Relaxed surfaces of Ba3Ir2O9 (R-3m)

Miller indices refer to the conventional cell with roughly a = 5.8 Å, c = 20.7 Å. A slab's termination, or an adsorbate's site, needn't be the most stable one. Unless it was free, the lattice is the bulk crystal's, which may come from another functional.

A (0001) slab (6 Ba, 4 Ir and 18 O atoms), relaxed in r2SCAN:
28
Lattice="5.7182 0 0 -2.8591 4.9521 0 0 0 27.6616" pbc="T T F"
Ba 0 0 8.05
O 2.859 0.092 8.177
O 1.509 2.43 8.177
O 4.209 2.43 8.177
Ir 2.859 1.651 9.155
Ba 0 3.301 10.349
O 1.414 0.817 10.363
O 4.304 0.817 10.363
O 2.859 3.319 10.363
Ir 0 0 11.589
O 0 1.576 12.558
O -1.494 4.164 12.558
O 1.494 4.164 12.558
Ba 2.859 1.651 12.847
Ba 0 3.301 14.815
O 1.365 0.788 15.103
O 4.353 0.788 15.103
O 2.859 3.376 15.103
Ir 0 0 16.073
O 0 1.633 17.298
Ba 2.859 1.651 17.313
O -1.445 4.136 17.298
O 1.445 4.136 17.298
Ir 0 3.301 18.507
O -1.35 2.522 19.485
O 1.35 2.522 19.485
O 0 4.86 19.485
Ba 0 0 19.611

A (10-17) slab (15 Ba, 10 Ir and 45 O atoms), relaxed in r2SCAN:
70
Lattice="5.7182 0 0 -2.8591 13.4654 0 0 0 28.5213" pbc="T T F"
O 3.728 3.289 7.888
O 2.889 8.135 8.215
Ba 0.05 8.401 8.186
O 4.043 0.555 8.488
Ir 2.966 1.896 8.72
O 1.29 1.271 8.925
Ba 2.935 5.588 9.212
O 0.071 5.898 9.186
O -1.476 10.245 9.302
O 1.547 10.24 9.33
Ir 2.904 9.092 9.84
O 2.642 3.091 10.137
Ba 2.888 12.567 10.271
O -1.374 7.831 10.492
O 1.491 7.827 10.532
Ba 0.004 3.027 10.579
O -0.022 12.532 10.752
Ir 0.052 6.47 11.052
O 4.383 5.286 11.444
O 1.411 5.272 11.468
Ba 0.039 9.959 11.717
O 2.924 10.006 11.656
O 4.235 1.111 11.863
O 1.497 1.078 11.979
Ir 0.031 13.388 12.37
O 0.033 7.293 12.74
O 1.504 12.084 12.935
Ba 2.878 3.389 13.022
Ba 2.903 7.228 13.023
O -1.353 12.053 13.046
O 0.008 3.321 13.288
Ir 2.897 10.751 13.565
O -1.48 9.552 14.004
O 1.525 9.574 13.974
Ba 0.025 0.713 14.259
O 2.952 0.713 14.259
O 1.379 5.339 14.514
O 4.384 5.318 14.544
Ir 0.038 4.141 14.953
O 2.867 11.571 15.23
O 1.506 2.838 15.472
Ba 0.044 7.664 15.495
Ba 0.018 11.503 15.495
O 4.363 2.808 15.582
O 2.892 7.599 15.778
Ir 2.89 1.504 16.148
O 1.497 0.348 16.539
O 4.234 0.316 16.656
Ba 2.898 4.932 16.8
O 0.064 4.886 16.862
O -1.448 9.619 17.05
O 1.524 9.605 17.074
Ir 2.911 8.422 17.466
O 2.837 2.36 17.766
Ba 2.863 11.865 17.938
O -1.368 7.064 17.986
O 1.485 7.06 18.025
Ba 0.029 2.324 18.246
O -0.217 11.8 18.381
Ir 0.045 5.8 18.678
O 1.384 4.646 19.215
O 4.406 4.651 19.188
O 2.93 8.994 19.332
Ba 0.076 9.303 19.306
O 1.29 0.155 19.593
Ir 0.107 12.996 19.798
O 4.044 0.87 20.029
Ba 2.909 6.49 20.332
O 0.03 6.756 20.303
O 0.869 11.602 20.63

A (10-14) slab (9 Ba, 6 Ir and 27 O atoms), relaxed in r2SCAN:
42
Lattice="5.7182 0 0 0 9.5602 0 0 0 26.5439" pbc="T T F"
O 1.22 4.73 7.761
O 0.936 7.532 7.847
O 4.186 5.329 8.318
Ir 0.143 5.987 8.287
Ba 2.92 2.97 9.252
O 5.707 2.625 9.448
O 2.978 0.219 9.733
Ba 0.092 9.472 9.669
O 5.512 6.808 9.946
Ba 2.881 6.668 10.349
O 1.39 4.403 11.018
O 4.375 4.325 11.137
Ir 0.058 3.109 11.245
O 1.53 1.759 11.475
O 4.42 1.683 11.614
Ir 2.932 0.293 11.672
O 1.527 8.62 11.734
O 4.276 8.57 11.779
Ba 0.046 6.347 12.776
O 2.881 6.209 13
O 0.133 3.418 13.268
Ba 2.912 3.417 13.268
O 2.881 0.625 13.536
Ba 0.046 0.488 13.76
O 1.528 7.775 14.801
O 4.276 7.825 14.757
O 4.42 5.152 14.922
Ir 2.932 6.542 14.863
O 1.53 5.076 15.061
Ir 0.058 3.726 15.291
O 4.376 2.509 15.399
O 1.39 2.431 15.517
Ba 2.882 0.166 16.187
O 5.512 0.026 16.59
O 2.978 6.616 16.802
Ba 0.093 6.923 16.867
O 5.708 4.21 17.088
Ba 2.921 3.864 17.284
Ir 0.144 0.847 18.248
O 4.188 1.506 18.218
O 0.936 8.861 18.689
O 1.224 2.103 18.772
